Relaxed surfaces of ZnPdAs (F-43m)

Miller indices refer to the conventional cell with roughly a = 5.8 Å. A slab's termination, or an adsorbate's site, needn't be the most stable one. Unless it was free, the lattice is the bulk crystal's, which may come from another functional.

A (100) slab (10 As, 10 Pd and 10 Zn atoms), relaxed in r2SCAN:
30
Lattice="5.9336 0 0 0 5.9336 0 0 0 29.1139" pbc="T T F"
As 5.831 0.1 8.355
As 3.07 2.867 8.355
Zn 3.368 0.404 8.795
Zn 5.533 2.563 8.795
Pd 1.483 4.45 9.372
Pd 1.483 1.483 10.082
Pd 4.45 4.45 10.079
Zn 5.914 0.018 11.525
Zn 2.987 2.948 11.525
As 2.983 0.016 11.628
As 5.917 2.951 11.628
Pd 1.483 4.45 13.044
Pd 4.45 1.483 13.099
As 0.013 0 14.557
Zn 2.926 0 14.557
Zn 0.041 2.967 14.557
As 2.954 2.967 14.557
Pd 4.45 4.45 16.015
Pd 1.483 1.483 16.07
As 5.917 2.983 17.485
As 2.983 5.918 17.485
Zn 2.987 2.985 17.589
Zn 5.914 5.915 17.589
Pd 4.45 1.483 19.035
Pd 1.483 4.45 19.032
Pd 1.483 1.483 19.742
Zn 5.533 3.371 20.319
Zn 3.368 5.53 20.319
As 3.07 3.067 20.759
As 5.831 5.834 20.759

A (100) slab (5 As, 5 Pd and 5 Zn atoms), relaxed in r2SCAN with the first 6 atoms held:
15
Lattice="4.1957 0 0 0 4.1957 0 0 0 27.6305" pbc="T T F"
As 0 0 11.59
Zn 2.098 2.098 11.59
Pd 0 2.098 13.074
Zn 0 0 14.557
As 2.098 2.098 14.557
Pd 2.098 0 16.04
Pd 4.185 2.098 7.32
As 2.088 2.098 8.549
Zn 0.002 0 8.706
Pd 2.1 0 10.104
As 4.178 0 17.487
Zn 1.87 2.098 17.55
Pd 3.971 2.098 19.019
Zn 2.974 0 20.102
As 1.828 2.098 20.447

A (111) slab (5 As, 5 Pd and 5 Zn atoms), relaxed in r2SCAN with the first 7 atoms held:
15
Lattice="4.1957 0 0 -2.0978 3.6336 0 0 0 29.6959" pbc="T T F"
Pd 0 0 11.422
As 0 2.422 12.279
Zn 0 0 13.991
Pd 0 2.422 14.848
As 2.098 1.211 15.704
Zn 0 2.422 17.417
Pd 2.098 1.211 18.274
Zn 0 2.422 7.613
Pd 2.098 1.211 8.172
As 0 0 8.793
Zn 2.098 1.211 10.781
As 0 0 19.159
Zn 2.098 1.211 20.872
Pd 0 0 21.716
As 0 2.422 22.367

A (331) slab (10 As, 10 Pd and 10 Zn atoms), relaxed in r2SCAN with the first 12 atoms held:
30
Lattice="4.1957 0 0 2.0978 9.1442 0 0 0 27.2119" pbc="T T F"
Zn 4.196 3.85 11.224
Pd 2.098 2.406 11.564
As 4.196 0.963 11.904
Zn 2.098 7.219 12.585
Pd 4.196 5.775 12.925
As 2.098 4.331 13.266
Zn 2.098 1.444 13.946
Pd 0 0 14.287
As 4.196 7.7 14.627
Zn 4.196 4.813 15.308
Pd 2.098 3.369 15.648
As 4.196 1.925 15.988
As 2.09 8.61 7.663
Pd 2.09 0.754 7.755
Zn 4.187 2.158 7.843
Zn 2.088 6.105 8.581
Pd 4.186 4.608 8.794
As 2.089 3.151 8.953
Zn 2.094 0.3 10.188
Pd 2.095 8.069 10.221
As 4.193 6.579 10.462
Zn 2.084 8.316 16.747
Pd 4.183 6.818 16.995
As 2.088 5.305 17.363
Zn 2.085 2.054 17.815
Pd 4.183 0.895 18.642
As 4.185 8.65 18.701
Zn 4.186 5.211 18.951
Pd 2.089 3.911 19.525
As 4.188 2.884 20.13

A (110) slab (7 As, 7 Pd and 7 Zn atoms), relaxed in r2SCAN:
21
Lattice="4.1957 0 0 0 5.9336 0 0 0 26.867" pbc="T T F"
As 0 5.891 6.903
Pd 2.098 1.083 7.329
Zn 0 2.477 7.596
As 2.098 2.972 9.114
Pd 0 4.519 9.074
Zn 2.098 5.858 9.544
As 0 0.108 11.26
Zn 0 3.202 11.348
Pd 2.098 1.72 11.351
Zn 2.098 0.226 13.434
As 2.098 3.184 13.434
Pd 0 4.7 13.434
Pd 2.098 1.72 15.516
Zn 0 3.202 15.519
As 0 0.108 15.607
Zn 2.098 5.858 17.323
As 2.098 2.972 17.753
Pd 0 4.519 17.793
Zn 0 2.477 19.271
Pd 2.098 1.083 19.538
As 0 5.891 19.964
